Relaxed surfaces of TiSiRu2 (Fm-3m)

Miller indices refer to the conventional cell with roughly a = 6.0 Å. A slab's termination, or an adsorbate's site, needn't be the most stable one. Unless it was free, the lattice is the bulk crystal's, which may come from another functional.

A (110) slab (14 Ru, 7 Si and 7 Ti atoms), relaxed in r2SCAN:
28
Lattice="4.2145 0 0 0 5.9602 0 0 0 27.3434" pbc="T T F"
Ti 0 0 7.302
Ru 2.107 1.548 7.45
Si 0 2.98 7.369
Ru 2.107 4.413 7.45
Si 2.107 0 9.412
Ru 0 1.469 9.456
Ti 2.107 2.98 9.462
Ru 0 4.491 9.456
Ti 0 0 11.558
Ru 2.107 1.487 11.571
Si 0 2.98 11.569
Ru 2.107 4.473 11.571
Si 2.107 0 13.672
Ru 0 1.491 13.672
Ti 2.107 2.98 13.672
Ru 0 4.469 13.672
Ti 0 0 15.786
Ru 2.107 1.487 15.772
Si 0 2.98 15.774
Ru 2.107 4.473 15.772
Si 2.107 0 17.931
Ru 0 1.469 17.887
Ti 2.107 2.98 17.882
Ru 0 4.491 17.887
Ru 2.107 1.548 19.894
Ru 2.107 4.413 19.894
Ti 0 0 20.041
Si 0 2.98 19.975

A (100) slab (20 Ru, 10 Si and 10 Ti atoms), relaxed in r2SCAN:
40
Lattice="5.9602 0 0 0 5.9602 0 0 0 29.6004" pbc="T T F"
Ru 1.49 1.49 7.577
Ru 1.49 4.47 7.577
Ti 5.939 0 8.738
Ti 3.001 2.98 8.738
Si 2.928 0 8.901
Si 0.052 2.98 8.901
Ru 1.49 1.49 10.344
Ru 4.47 1.49 10.292
Ru 1.49 4.47 10.344
Ru 4.47 4.47 10.292
Ti 2.984 0 11.817
Si 5.943 0 11.815
Si 2.997 2.98 11.815
Ti 5.957 2.98 11.817
Ru 1.49 1.49 13.311
Ru 4.47 1.49 13.31
Ru 1.49 4.47 13.311
Ru 4.47 4.47 13.31
Ti 0.005 0 14.8
Si 2.976 0 14.8
Si 0.004 2.98 14.8
Ti 2.975 2.98 14.8
Ru 1.49 1.49 16.29
Ru 4.47 1.49 16.291
Ru 1.49 4.47 16.29
Ru 4.47 4.47 16.291
Ti 2.984 0 17.784
Si 5.943 0 17.786
Si 2.997 2.98 17.786
Ti 5.957 2.98 17.784
Ru 1.49 1.49 19.256
Ru 4.47 1.49 19.308
Ru 1.49 4.47 19.256
Ru 4.47 4.47 19.308
Si 2.928 0 20.699
Si 0.052 2.98 20.699
Ti 5.939 0 20.863
Ti 3.001 2.98 20.863
Ru 1.49 1.49 22.024
Ru 1.49 4.47 22.024

A (331) slab (32 Ru, 16 Si and 16 Ti atoms), relaxed in r2SCAN:
64
Lattice="8.429 0 0 2.1072 9.1853 0 0 0 25.6389" pbc="T T F"
Ti 2.115 9.041 7.495
Ru 4.171 7.664 7.871
Ru 8.471 7.663 7.87
Si 6.321 6.223 8.074
Si 2.105 6.276 8.097
Ru 4.211 4.891 8.466
Ru 8.432 4.889 8.465
Ti 2.102 3.365 8.665
Ti 6.326 3.384 8.651
Ru 8.434 1.881 9.074
Ru 4.211 1.899 9.151
Si 6.305 0.485 9.346
Si 2.124 0.478 9.354
Ru 6.321 8.242 9.724
Ru 2.107 8.224 9.794
Ti 4.225 6.777 10.11
Ti 8.419 6.778 10.109
Ru 2.111 5.296 10.447
Ru 6.319 5.284 10.432
Si 4.207 3.85 10.726
Si 8.436 3.876 10.738
Ru 2.093 2.432 11.083
Ru 6.336 2.437 11.072
Ti 4.211 0.976 11.432
Ti 8.432 0.98 11.448
Ru 4.208 8.718 11.804
Ru 8.436 8.718 11.798
Si 6.318 7.274 12.107
Si 2.111 7.233 12.178
Ru 4.22 5.801 12.5
Ru 8.424 5.797 12.49
Ti 2.108 4.347 12.822
Ti 6.321 4.355 12.817
Ru 4.209 2.901 13.139
Ru 8.434 2.905 13.149
Si 2.111 1.427 13.531
Si 6.318 1.469 13.461
Ru 6.328 9.169 13.834
Ru 10.529 9.169 13.841
Ti 4.218 7.726 14.207
Ti 8.426 7.722 14.191
Ru 2.093 6.265 14.567
Ru 6.336 6.27 14.556
Si 8.422 4.826 14.901
Si 4.222 4.852 14.913
Ru 2.11 3.417 15.206
Ru 6.318 3.406 15.192
Ti 4.204 1.924 15.529
Ti 8.439 1.924 15.53
Ru 6.322 0.477 15.845
Ru 2.108 0.459 15.915
Si 2.124 8.217 16.293
Si 6.305 8.223 16.285
Ru 4.218 6.803 16.488
Ru 8.424 6.821 16.565
Ti 2.103 5.317 16.988
Ti 6.327 5.337 16.974
Ru 4.218 3.811 17.173
Ru 8.426 3.813 17.174
Si 6.324 2.426 17.542
Si 2.108 2.479 17.565
Ru 4.258 1.037 17.768
Ru 8.387 1.038 17.769
Ti 8.421 8.846 18.144

A (311) slab (28 Ru, 14 Si and 14 Ti atoms), relaxed in r2SCAN:
56
Lattice="7.2997 0 0 2.4332 8.0701 0 0 0 27.2794" pbc="T T F"
Ti 2.607 8.011 7.544
Ru 4.867 0.738 7.946
Ru 6.043 4.759 7.99
Si 2.51 1.482 8.37
Si 3.716 5.45 8.364
Ru 7.422 2.114 8.739
Ru 8.673 6.241 8.743
Ti 4.871 2.944 9.025
Ti 6.106 6.948 9.004
Ru 2.424 3.674 9.553
Ru 3.705 7.686 9.633
Si 6.079 0.369 10.033
Si 7.295 4.402 10.035
Ru 3.658 1.088 10.525
Ru 4.871 5.143 10.534
Ti 1.223 1.838 10.948
Ti 2.434 5.863 10.947
Ru 6.066 2.575 11.372
Ru 7.284 6.604 11.371
Si 3.644 3.3 11.796
Si 4.891 7.332 11.882
Ru 7.299 0.001 12.295
Ru 8.51 4.037 12.29
Ti 4.87 0.738 12.743
Ti 6.086 4.763 12.733
Ru 2.434 1.472 13.202
Ru 3.644 5.5 13.198
Si 7.3 2.201 13.64
Si 8.516 6.236 13.64
Ru 4.866 2.93 14.077
Ru 6.088 6.972 14.082
Ti 2.43 3.664 14.537
Ti 3.647 7.709 14.547
Ru 6.09 0.365 14.99
Ru 7.301 4.401 14.985
Si 4.842 5.14 15.397
Si 3.656 1.101 15.484
Ru 1.233 1.827 15.907
Ru 2.449 5.868 15.909
Ti 6.077 2.564 16.331
Ti 7.299 6.609 16.333
Ru 4.862 7.329 16.745
Ru 3.641 3.314 16.754
Si 0.004 0 17.244
Si 1.22 4.033 17.246
Ru 6.028 4.786 17.647
Ru 4.876 0.728 17.726
Ti 2.429 1.458 18.254
Ti 3.627 5.524 18.276
Ru 7.178 2.288 18.54
Ru 8.36 6.231 18.537
Si 4.79 2.92 18.91
Si 6.017 7.022 18.915
Ru 2.433 3.664 19.333
Ru 3.69 7.713 19.289
Ti 7.126 4.461 19.735
